Relaxed surfaces of MgPd2In3 (Fd-3m)

Miller indices refer to the conventional cell with roughly a = 12.5 Å. A slab's termination, or an adsorbate's site, needn't be the most stable one. Unless it was free, the lattice is the bulk crystal's, which may come from another functional.

A (100) slab (24 In, 8 Mg and 16 Pd atoms), relaxed in r2SCAN with the first 35 atoms held:
48
Lattice="8.6815 0 0 0 8.6815 0 0 0 26.0129" pbc="T T F"
In 4.946 2.803 5.984
In 8.076 2.803 5.984
In 4.946 5.878 5.984
In 8.076 5.878 5.984
In 2.17 4.341 6.468
Mg 0.013 0 7.157
Mg 4.328 0 7.157
Pd 2.17 1.723 7.164
Pd 2.17 6.958 7.164
Pd 6.511 1.463 7.983
Pd 6.511 7.218 7.983
In 6.511 4.341 8.393
In 0.427 2.598 8.989
In 3.913 2.598 8.989
In 0.427 6.084 8.989
In 3.913 6.084 8.989
In 2.17 0 9.594
Pd 4.845 0 10.167
Pd 8.177 0 10.167
Mg 6.511 2.17 10.524
Mg 6.511 6.511 10.524
Pd 4.845 4.341 10.881
Pd 8.177 4.341 10.881
In 2.17 4.341 11.454
In 0.427 1.743 12.059
In 3.913 1.743 12.059
In 0.427 6.939 12.059
In 3.913 6.939 12.059
In 6.511 0 12.663
Pd 6.511 2.675 13.237
Pd 6.511 6.007 13.237
Mg 0 4.341 13.593
Mg 4.341 4.341 13.593
Pd 2.17 2.675 13.95
Pd 2.17 6.007 13.95
In 2.17 0 14.502
In 4.85 1.937 15.312
In 8.172 1.937 15.312
In 4.85 6.744 15.312
In 8.172 6.744 15.312
Pd 0.7 4.341 16.037
Pd 3.641 4.341 16.037
In 6.511 4.341 16.424
Pd 0.598 0 16.743
Pd 3.743 0 16.743
Mg 2.17 2.219 16.92
Mg 2.17 6.463 16.92
In 6.511 0 17.297

A (100) slab with C added as an adsorbate (1 C, 24 In, 8 Mg and 16 Pd atoms), relaxed in r2SCAN with the first 35 atoms held:
49
Lattice="8.6815 0 0 0 8.6815 0 0 0 26.0129" pbc="T T F"
In 4.946 2.803 5.984
In 8.076 2.803 5.984
In 4.946 5.878 5.984
In 8.076 5.878 5.984
In 2.17 4.341 6.468
Mg 0.013 0 7.157
Mg 4.328 0 7.157
Pd 2.17 1.723 7.164
Pd 2.17 6.958 7.164
Pd 6.511 1.463 7.983
Pd 6.511 7.218 7.983
In 6.511 4.341 8.393
In 0.427 2.598 8.989
In 3.913 2.598 8.989
In 0.427 6.084 8.989
In 3.913 6.084 8.989
In 2.17 0 9.594
Pd 4.845 0 10.167
Pd 8.177 0 10.167
Mg 6.511 2.17 10.524
Mg 6.511 6.511 10.524
Pd 4.845 4.341 10.881
Pd 8.177 4.341 10.881
In 2.17 4.341 11.454
In 0.427 1.743 12.059
In 3.913 1.743 12.059
In 0.427 6.939 12.059
In 3.913 6.939 12.059
In 6.511 0 12.663
Pd 6.511 2.675 13.237
Pd 6.511 6.007 13.237
Mg 0 4.341 13.593
Mg 4.341 4.341 13.593
Pd 2.17 2.675 13.95
Pd 2.17 6.007 13.95
In 2.17 0 14.501
In 4.815 1.98 15.299
In 8.207 1.98 15.299
In 4.814 6.701 15.298
In 8.209 6.701 15.298
Pd 0.73 4.341 16.047
Pd 3.611 4.341 16.047
In 6.511 4.341 16.444
Pd 0.386 0 16.81
Pd 3.955 0 16.81
Mg 2.17 2.206 16.993
Mg 2.17 6.475 16.993
In 6.511 8.678 17.071
C 2.17 0.001 17.522

A (100) slab with C added as an adsorbate (1 C, 24 In, 8 Mg and 16 Pd atoms), relaxed in r2SCAN with the first 35 atoms held:
49
Lattice="8.6815 0 0 0 8.6815 0 0 0 26.0129" pbc="T T F"
In 4.946 2.803 5.984
In 8.076 2.803 5.984
In 4.946 5.878 5.984
In 8.076 5.878 5.984
In 2.17 4.341 6.468
Mg 0.013 0 7.157
Mg 4.328 0 7.157
Pd 2.17 1.723 7.164
Pd 2.17 6.958 7.164
Pd 6.511 1.463 7.983
Pd 6.511 7.218 7.983
In 6.511 4.341 8.393
In 0.427 2.598 8.989
In 3.913 2.598 8.989
In 0.427 6.084 8.989
In 3.913 6.084 8.989
In 2.17 0 9.594
Pd 4.845 0 10.167
Pd 8.177 0 10.167
Mg 6.511 2.17 10.524
Mg 6.511 6.511 10.524
Pd 4.845 4.341 10.881
Pd 8.177 4.341 10.881
In 2.17 4.341 11.454
In 0.427 1.743 12.059
In 3.913 1.743 12.059
In 0.427 6.939 12.059
In 3.913 6.939 12.059
In 6.511 0 12.663
Pd 6.511 2.675 13.237
Pd 6.511 6.007 13.237
Mg 0 4.341 13.593
Mg 4.341 4.341 13.593
Pd 2.17 2.675 13.95
Pd 2.17 6.007 13.95
In 2.17 0 14.593
In 4.817 1.901 15.294
In 8.205 1.901 15.294
In 4.817 6.78 15.294
In 8.205 6.78 15.294
Pd 0.525 4.341 16.139
Pd 3.815 4.341 16.139
In 6.511 4.341 16.089
Pd 0.587 0 16.798
Pd 3.754 0 16.798
C 2.17 4.341 17.13
Mg 2.17 2.144 17.177
Mg 2.17 6.538 17.177
In 6.511 0 17.349

A (100) slab with CH3 added as an adsorbate (1 C, 3 H, 24 In, 8 Mg and 16 Pd atoms), relaxed in r2SCAN with the first 35 atoms held:
52
Lattice="8.6815 0 0 0 8.6815 0 0 0 26.0129" pbc="T T F"
In 4.946 2.803 5.984
In 8.076 2.803 5.984
In 4.946 5.878 5.984
In 8.076 5.878 5.984
In 2.17 4.341 6.468
Mg 0.013 0 7.157
Mg 4.328 0 7.157
Pd 2.17 1.723 7.164
Pd 2.17 6.958 7.164
Pd 6.511 1.463 7.983
Pd 6.511 7.218 7.983
In 6.511 4.341 8.393
In 0.427 2.598 8.989
In 3.913 2.598 8.989
In 0.427 6.084 8.989
In 3.913 6.084 8.989
In 2.17 0 9.594
Pd 4.845 0 10.167
Pd 8.177 0 10.167
Mg 6.511 2.17 10.524
Mg 6.511 6.511 10.524
Pd 4.845 4.341 10.881
Pd 8.177 4.341 10.881
In 2.17 4.341 11.454
In 0.427 1.743 12.059
In 3.913 1.743 12.059
In 0.427 6.939 12.059
In 3.913 6.939 12.059
In 6.511 0 12.663
Pd 6.511 2.675 13.237
Pd 6.511 6.007 13.237
Mg 0 4.341 13.593
Mg 4.341 4.341 13.593
Pd 2.17 2.675 13.95
Pd 2.17 6.007 13.95
In 2.162 0 14.43
In 4.895 1.942 15.354
In 8.122 1.943 15.358
In 4.894 6.742 15.352
In 8.123 6.741 15.356
Pd 0.673 4.342 16.035
Pd 3.66 4.342 16.033
In 6.506 4.343 16.506
Pd 0.672 0.001 16.69
Pd 3.661 0.001 16.684
Mg 2.168 2.249 16.863
Mg 2.168 6.436 16.865
In 6.506 0.002 17.178
C 6.514 8.631 19.367
H 7.447 0.371 19.735
H 5.669 0.523 19.744
H 6.426 7.594 19.685

A (100) slab with CH3 added as an adsorbate (1 C, 3 H, 24 In, 8 Mg and 16 Pd atoms), relaxed in r2SCAN with the first 35 atoms held:
52
Lattice="8.6815 0 0 0 8.6815 0 0 0 26.0129" pbc="T T F"
In 4.946 2.803 5.984
In 8.076 2.803 5.984
In 4.946 5.878 5.984
In 8.076 5.878 5.984
In 2.17 4.341 6.468
Mg 0.013 0 7.157
Mg 4.328 0 7.157
Pd 2.17 1.723 7.164
Pd 2.17 6.958 7.164
Pd 6.511 1.463 7.983
Pd 6.511 7.218 7.983
In 6.511 4.341 8.393
In 0.427 2.598 8.989
In 3.913 2.598 8.989
In 0.427 6.084 8.989
In 3.913 6.084 8.989
In 2.17 0 9.594
Pd 4.845 0 10.167
Pd 8.177 0 10.167
Mg 6.511 2.17 10.524
Mg 6.511 6.511 10.524
Pd 4.845 4.341 10.881
Pd 8.177 4.341 10.881
In 2.17 4.341 11.454
In 0.427 1.743 12.059
In 3.913 1.743 12.059
In 0.427 6.939 12.059
In 3.913 6.939 12.059
In 6.511 0 12.663
Pd 6.511 2.675 13.237
Pd 6.511 6.007 13.237
Mg 0 4.341 13.593
Mg 4.341 4.341 13.593
Pd 2.17 2.675 13.95
Pd 2.17 6.007 13.95
In 2.171 0.003 14.475
In 4.881 1.908 15.35
In 4.882 6.792 15.339
In 8.134 6.79 15.341
In 8.139 1.907 15.353
Pd 0.646 4.358 16.028
Pd 3.691 4.36 16.028
In 6.509 4.348 16.432
Pd 0.656 0.018 16.811
Pd 3.682 0.025 16.807
Mg 2.169 2.308 16.763
Mg 2.166 6.43 16.803
In 6.508 0.009 17.432
C 2.153 8.001 18.558
H 2.15 6.978 18.968
H 1.305 8.498 19.047
H 3.047 8.468 18.991
